Relaxed structures: P63/mmc VP(10-10) on Pm-3m K3AuO(110)

6 cells of VP(10-10) on 3 of K3AuO(110), with [1-210] along [1-11]; the film is strained by +2.5% and −4.6% in the plane and +0.5% along its normal. The learned potential PET-MAD placed the film on the substrate, for up to three pairs of terminations. DFT then relaxed up to 6 Å on each side of the interface, with the rest of the substrate held and the rest of the film rigid, and the same atoms of each slab alone.

The interface (18 Au, 54 K, 18 O, 60 P and 60 V atoms), relaxed in r2SCAN+rVV10:
210
Lattice="5.1855 7.3334 0 -10.371 7.3334 0 0 0 50.4" pbc="T T F"
K -2.598 2.063 7.158
K -7.783 9.396 7.158
K -2.598 9.396 7.158
K -5.183 6.961 8.522
K 0.002 6.961 8.522
K -5.183 14.295 8.522
O -7.781 7.414 8.552
O -2.595 7.414 8.552
O 2.59 7.414 8.552
Au -0.004 3.418 8.796
Au -5.19 10.751 8.796
Au -0.004 10.751 8.796
K -2.596 5.343 10.213
K 2.589 5.343 10.213
K -2.596 12.677 10.213
K -7.779 8.979 10.602
K -2.593 8.979 10.602
K 2.592 8.979 10.602
Au 0 0 12.228
K -5.185 3.667 12.228
O -2.593 3.667 12.228
K 0 3.667 12.228
O 2.593 3.667 12.228
Au -5.186 7.333 12.228
Au 0 7.333 12.228
K -5.186 11 12.228
O -2.593 11 12.228
K -2.593 1.833 14.061
K -7.778 5.5 14.061
K -2.593 5.5 14.061
K 2.593 5.5 14.061
K -7.778 9.167 14.061
K -2.593 9.167 14.061
K 0 0 15.895
Au -5.186 3.667 15.895
Au 0 3.667 15.895
O -7.778 7.333 15.895
K -5.186 7.333 15.895
O -2.593 7.333 15.895
K 0 7.333 15.895
O 2.593 7.333 15.895
Au -5.186 11 15.895
K -2.593 1.833 17.728
K -7.778 5.5 17.728
K -2.593 5.5 17.728
K 2.593 5.5 17.728
K -7.778 9.167 17.728
K -2.593 9.167 17.728
Au 0 0 19.561
K -5.186 3.667 19.561
O -2.593 3.667 19.561
K 0 3.667 19.561
O 2.593 3.667 19.561
Au -5.186 7.333 19.561
Au 0 7.333 19.561
K -5.186 11 19.561
O -2.593 11 19.561
K -2.593 1.833 21.395
K -7.778 5.5 21.395
K -2.593 5.5 21.395
K 2.593 5.5 21.395
K -7.778 9.167 21.395
K -2.593 9.167 21.395
Au 0.014 10.94 23.019
Au 0.001 3.633 23.078
Au -5.193 10.987 23.076
O -7.783 7.342 23.207
O -2.586 7.314 23.189
K -5.184 7.434 23.183
O 2.589 7.354 23.219
K -0.009 0.032 23.284
K 0.008 7.326 23.291
K -2.506 12.553 24.727
K -2.637 5.254 24.834
K 2.555 5.353 24.938
K -7.866 9.049 25.31
K -2.479 8.954 25.254
K 2.566 9.005 25.364
Au -5.195 7.272 26.412
Au -5.267 14.458 26.602
Au 0.039 7.045 26.662
O -2.479 11.011 26.717
O -2.656 3.797 26.877
O 2.554 3.772 26.868
K -5.12 10.643 27.296
K -0.096 3.372 27.542
K 0.031 10.433 27.582
K -7.711 5.849 27.869
K -2.781 5.985 28.099
K 2.657 5.666 28.466
P -2.316 3.713 30.521
P -0.563 6.162 30.53
P 1.148 8.599 30.51
P -5.768 9.842 30.536
P -4.066 12.263 30.537
P -7.495 7.401 30.588
V -1.938 1.62 31.594
V -4.414 3.369 31.598
V -0.215 4.067 31.6
V -7.132 5.287 31.617
V -2.678 5.806 31.623
V 1.52 6.521 31.643
V -9.602 7.038 31.607
V -5.385 7.739 31.607
V -0.949 8.262 31.605
V -7.871 9.498 31.604
V -3.667 10.172 31.61
V -6.144 11.926 31.638
P 0.279 1.887 32.344
P -4.904 5.551 32.341
P 3.74 6.779 32.349
P -3.168 7.992 32.343
P -1.447 10.441 32.343
P 2.001 4.335 32.351
P -3.175 2.498 33.321
P -1.444 4.938 33.334
P -8.364 6.166 33.332
P 0.275 7.393 33.342
P -6.632 8.61 33.327
P -4.9 11.049 33.34
V -1 2.789 34.231
V -3.623 4.646 34.231
V 0.728 5.238 34.239
V -6.185 6.46 34.233
V -1.897 7.09 34.236
V 2.457 7.686 34.235
V -8.81 8.317 34.232
V -4.455 8.9 34.234
V -0.164 9.541 34.232
V -7.08 10.758 34.238
V -2.726 11.348 34.235
V -5.351 13.203 34.237
P -0.583 0.664 35.17
P 1.145 3.109 35.17
P -5.768 4.333 35.17
P 2.874 5.554 35.172
P -4.041 6.774 35.17
P -2.31 9.22 35.169
P -2.312 3.72 36.019
P -0.583 6.165 36.019
P -7.497 7.387 36.019
P 1.145 8.609 36.019
P -5.769 9.831 36.019
P -4.04 12.276 36.019
V -1.879 1.582 36.952
V -4.473 3.414 36.953
V -0.151 4.027 36.952
V -7.065 5.249 36.952
V -2.744 5.859 36.953
V 1.578 6.471 36.952
V -9.658 7.081 36.953
V -5.336 7.693 36.952
V -1.016 8.303 36.953
V -7.93 9.526 36.953
V -3.608 10.138 36.952
V -6.201 11.97 36.953
P 0.281 1.887 37.887
P 2.009 4.332 37.887
P -4.905 5.554 37.887
P 3.738 6.776 37.887
P -3.176 7.999 37.887
P -1.448 10.443 37.887
P -3.175 2.497 38.732
P -1.447 4.942 38.732
P -8.361 6.164 38.732
P 0.282 7.386 38.732
P -6.632 8.608 38.732
P -4.904 11.053 38.732
V -1.037 2.818 39.657
V -3.587 4.621 39.659
V 0.692 5.263 39.657
V -6.222 6.485 39.657
V -1.859 7.065 39.659
V 2.42 7.707 39.657
V -8.773 8.287 39.659
V -4.494 8.929 39.657
V -0.13 9.51 39.659
V -7.044 10.732 39.659
V -2.765 11.374 39.657
V -5.316 13.176 39.659
P -0.581 0.664 40.508
P 1.147 3.109 40.508
P -5.767 4.331 40.508
P 2.876 5.553 40.508
P -4.038 6.775 40.508
P -2.31 9.22 40.508
P -2.309 3.72 41.571
P -0.58 6.164 41.571
P -7.494 7.386 41.571
P 1.148 8.608 41.571
P -5.766 9.831 41.571
P -4.037 12.275 41.571
V -1.782 1.512 42.249
V -4.566 3.481 42.249
V -0.053 3.956 42.249
V -6.967 5.178 42.249
V -2.837 5.926 42.249
V 1.675 6.401 42.249
V -9.751 7.148 42.249
V -5.239 7.623 42.249
V -1.109 8.37 42.249
V -8.023 9.592 42.249
V -3.51 10.067 42.249
V -6.294 12.037 42.249
P 0.284 1.888 43.358
P 2.013 4.332 43.358
P -4.901 5.554 43.358
P 3.741 6.777 43.358
P -3.173 7.999 43.358
P -1.444 10.443 43.358

The strained slab of P63/mmc VP(10-10) alone (60 P and 60 V atoms), relaxed in r2SCAN+rVV10:
120
Lattice="5.1855 7.3334 0 -10.371 7.3334 0 0 0 25.92" pbc="T T F"
P -2.325 3.726 6.552
P -0.596 6.171 6.552
P -7.51 7.393 6.552
P 1.132 8.615 6.552
P -5.782 9.838 6.552
P -4.053 12.282 6.552
V -1.956 1.632 7.609
V -4.422 3.376 7.609
V -0.227 4.077 7.609
V -7.141 5.299 7.609
V -2.694 5.821 7.609
V 1.501 6.521 7.609
V -9.608 7.043 7.608
V -5.413 7.743 7.609
V -0.965 8.265 7.609
V -7.879 9.487 7.609
V -3.684 10.188 7.609
V -6.151 11.932 7.608
P 0.268 1.893 8.357
P 1.997 4.338 8.357
P -4.918 5.56 8.357
P 3.725 6.782 8.357
P -3.189 8.004 8.357
P -1.46 10.449 8.357
P -3.189 2.504 9.341
P -1.461 4.949 9.341
P -8.374 6.171 9.341
P 0.268 7.393 9.341
P -6.646 8.615 9.341
P -4.918 11.06 9.341
V -1.013 2.799 10.241
V -3.636 4.654 10.241
V 0.715 5.243 10.241
V -6.199 6.466 10.241
V -1.908 7.098 10.241
V 2.444 7.688 10.241
V -8.822 8.321 10.241
V -4.47 8.91 10.241
V -0.18 9.543 10.241
V -7.093 10.765 10.241
V -2.742 11.354 10.241
V -5.365 13.21 10.241
P -0.596 0.671 11.175
P 1.132 3.115 11.175
P -5.782 4.338 11.175
P 2.861 5.56 11.175
P -4.053 6.782 11.175
P -2.325 9.226 11.175
P -2.325 3.726 12.026
P -0.596 6.171 12.026
P -7.51 7.393 12.026
P 1.132 8.615 12.026
P -5.782 9.837 12.026
P -4.053 12.282 12.026
V -1.892 1.588 12.959
V -4.486 3.421 12.96
V -0.164 4.033 12.959
V -7.078 5.255 12.959
V -2.758 5.865 12.96
V 1.564 6.477 12.959
V -9.672 7.087 12.96
V -5.349 7.699 12.959
V -1.029 8.309 12.96
V -7.943 9.532 12.96
V -3.621 10.144 12.959
V -6.215 11.976 12.96
P 0.268 1.893 13.894
P 1.996 4.338 13.894
P -4.918 5.56 13.894
P 3.725 6.782 13.894
P -3.189 8.005 13.894
P -1.461 10.449 13.894
P -3.188 2.503 14.739
P -1.46 4.948 14.739
P -8.374 6.17 14.739
P 0.269 7.392 14.739
P -6.645 8.615 14.739
P -4.917 11.059 14.739
V -1.05 2.824 15.664
V -3.6 4.627 15.666
V 0.679 5.269 15.664
V -6.235 6.491 15.664
V -1.872 7.071 15.666
V 2.407 7.713 15.664
V -8.786 8.293 15.666
V -4.507 8.935 15.664
V -0.143 9.516 15.666
V -7.057 10.738 15.666
V -2.778 11.38 15.664
V -5.329 13.182 15.666
P -0.595 0.67 16.515
P 1.134 3.115 16.515
P -5.78 4.337 16.515
P 2.862 5.559 16.515
P -4.051 6.781 16.515
P -2.323 9.226 16.515
P -2.322 3.726 17.578
P -0.594 6.17 17.578
P -7.508 7.392 17.578
P 1.135 8.614 17.578
P -5.779 9.837 17.578
P -4.051 12.281 17.578
V -1.795 1.518 18.256
V -4.579 3.487 18.256
V -0.067 3.962 18.256
V -6.981 5.184 18.256
V -2.85 5.932 18.256
V 1.662 6.407 18.256
V -9.764 7.154 18.256
V -5.252 7.629 18.256
V -1.122 8.376 18.256
V -8.036 9.598 18.256
V -3.524 10.073 18.256
V -6.307 12.043 18.256
P 0.271 1.894 19.365
P 2 4.338 19.365
P -4.914 5.561 19.365
P 3.728 6.783 19.365
P -3.186 8.005 19.365
P -1.457 10.45 19.365
